Relaxed structures: In0.3125Ga0.6875As0.75Sb0.25/Al0.75Ga0.25As0.5625Sb0.4375 on InP(001)

Each layer is strained to the substrate's lattice, and an alloy is one quasirandom cell.

A superlattice of the two layers (Al18As33Ga21In9Sb15), relaxed in r2SCAN:
96
Lattice="8.3226 0 0 0 8.3226 0 0 0 35.3359" pbc="T T T"
Ga 0.086 4.167 0.605
Ga 4.169 8.231 0.623
In 8.288 8.304 0.617
Ga 4.057 4.224 0.664
As 2.183 0.002 2.021
As 2.066 4.146 2.078
Sb 6.236 4.228 2.137
As 6.11 8.23 2.12
In 2.173 6.273 3.603
In 2.128 2.031 3.662
In 6.193 1.957 3.741
Ga 6.121 6.35 3.677
As 0.019 1.885 5.224
Sb 8.239 6.386 5.174
As 4.141 2.047 5.349
As 4.222 6.293 5.25
In 8.307 4.058 6.618
Ga 4.176 4.191 6.583
Ga 4.162 8.319 6.766
Ga 0 0.054 6.856
As 2.098 0.008 8.201
As 6.224 0.023 8.218
Sb 2.183 4.17 8.245
Sb 6.136 4.155 8.269
Ga 2.127 1.975 9.693
Ga 6.196 1.984 9.714
Ga 2.11 6.363 9.68
Ga 6.211 6.352 9.689
As 8.321 2.103 11.016
As 0.007 6.229 10.998
As 4.162 2.002 11.122
As 4.151 6.323 11.107
Ga 0.051 4.178 12.372
Ga 4.108 4.156 12.372
Ga 4.165 0.006 12.586
In 8.295 8.312 12.598
As 2.09 4.141 13.761
Sb 6.226 4.228 13.923
As 2.183 0.029 13.995
As 6.116 8.261 14.088
In 2.187 6.172 15.403
In 2.103 2.16 15.501
Ga 6.109 6.297 15.537
In 6.223 2.04 15.641
Sb 8.266 6.24 17.004
As 0.048 2.107 17.145
As 4.197 6.22 17.093
As 4.117 2.115 17.182
Al 0.112 0.071 18.498
Ga 4.17 4.176 18.544
Al 4.064 8.319 18.456
Al 8.319 4.112 18.556
As 2.077 4.181 19.915
As 6.256 4.169 19.941
As 2.09 8.307 19.938
Sb 6.243 0.007 19.962
Ga 2.041 2.095 21.285
Al 2.082 6.23 21.327
Al 6.342 2.209 21.406
Al 6.251 6.129 21.43
As 0.041 6.206 22.741
As 4.132 6.193 22.747
As 0.061 2.126 22.791
Sb 4.142 2.11 22.845
Al 0.019 8.299 24.081
Al 0.115 4.199 24.202
Ga 4.157 8.182 24.199
Ga 4.052 4.285 24.309
As 2.051 4.25 25.735
Sb 6.261 4.224 25.735
Sb 6.273 8.247 25.724
Sb 2.062 8.271 25.738
Al 2.078 2.216 27.098
Al 6.242 2.073 27.219
Al 2.068 6.141 27.322
Al 6.258 6.233 27.438
Sb 4.117 2.092 28.744
Sb 0.042 2.106 28.756
As 0.043 6.197 28.757
As 4.123 6.207 28.755
Al 0.122 8.194 30.176
Al 4.035 8.207 30.207
Ga 4.151 4.236 30.262
Al 0.014 4.272 30.282
As 6.245 4.234 31.632
As 2.083 4.205 31.659
As 2.06 8.261 31.681
Sb 6.258 8.274 31.654
Ga 2.019 2.087 32.989
Al 6.35 2.215 33.021
Al 2.09 6.218 33.106
Al 6.226 6.127 33.197
Sb 4.169 2.089 34.493
As 0.022 2.178 34.455
As 0.026 6.13 34.468
As 4.127 6.208 34.538
